Relaxed structures: In0.5625Al0.125Ga0.3125As/In0.5Al0.375Ga0.125As on InP(001)

Each layer is strained to the substrate's lattice, and an alloy is one quasirandom cell.

A superlattice of the two layers (Al9As48Ga12In27), relaxed in r2SCAN:
96
Lattice="8.3226 0 0 0 8.3226 0 0 0 35.2686" pbc="T T T"
Ga 4.168 4.198 0.748
Ga 8.319 4.205 0.737
In 0 8.28 0.742
Ga 4.167 8.276 0.759
As 6.244 4.169 2.084
As 2.083 4.276 2.101
As 2.187 8.201 2.206
As 6.139 8.317 2.189
In 2.115 2.11 3.592
Ga 2.122 6.203 3.641
In 6.199 2.117 3.695
In 6.209 6.207 3.711
As 0.034 2.075 5.144
As 0.13 6.239 5.072
As 4.035 6.129 5.192
As 4.115 2.185 5.263
In 0.079 4.174 6.676
Al 4.102 4.17 6.678
In 0.084 8.303 6.679
In 4.097 8.304 6.68
As 6.144 4.176 8.017
As 6.252 8.316 8.136
As 2.201 4.167 8.244
As 2.09 0.003 8.363
In 6.211 2.123 9.637
In 6.208 6.207 9.642
Ga 2.118 2.121 9.66
Al 2.114 6.212 9.651
As 0.101 6.137 11.036
As 0.108 2.185 11.059
As 4.059 6.242 11.143
As 4.057 2.081 11.165
Ga 0.064 4.175 12.492
Ga 4.107 4.174 12.505
In 0.062 8.31 12.507
Ga 4.1 8.308 12.516
As 6.248 4.159 13.751
As 6.136 0.007 13.861
As 2.085 4.233 13.941
As 2.19 8.238 14.051
In 6.201 2.122 15.382
Ga 2.124 6.199 15.427
In 6.211 6.206 15.37
In 2.117 2.11 15.492
As 0.087 6.239 16.798
As 8.281 2.075 16.938
As 4.086 6.138 16.917
As 4.201 2.188 17.057
Ga 4.162 4.206 18.439
In 8.309 4.202 18.433
In 4.167 8.283 18.444
In 8.31 8.274 18.437
As 2.181 4.171 19.864
As 6.13 4.282 19.917
As 2.075 0.002 19.983
As 6.241 8.209 20.037
In 6.201 2.12 21.428
Al 6.202 6.208 21.443
In 2.119 2.125 21.478
In 2.117 6.209 21.486
As 8.204 6.132 22.861
As 8.308 2.189 22.971
As 4.282 6.24 22.981
As 4.174 2.079 23.089
Al 4.19 4.19 24.366
Ga 8.275 4.195 24.363
Al 4.193 8.291 24.375
In 8.274 8.29 24.369
As 2.075 4.27 25.66
As 6.23 4.164 25.778
As 2.181 8.215 25.766
As 6.122 0.001 25.887
In 2.113 2.115 27.173
Al 6.211 2.115 27.179
Al 2.106 6.208 27.165
Al 6.212 6.212 27.172
As 8.319 6.239 28.449
As 8.212 2.077 28.563
As 4.163 6.134 28.558
As 4.274 2.184 28.674
Ga 4.201 4.196 30.077
In 8.278 4.195 30.081
In 4.201 8.286 30.083
In 8.273 8.283 30.082
As 2.186 4.164 31.459
As 2.075 0.005 31.577
As 6.13 4.267 31.603
As 6.238 8.218 31.723
In 2.121 2.123 33.082
In 6.204 2.117 33.127
In 2.117 6.207 33.077
Al 6.205 6.206 33.111
As 8.231 6.132 34.494
As 0.021 2.188 34.623
As 4.251 6.238 34.607
As 4.14 2.076 34.734
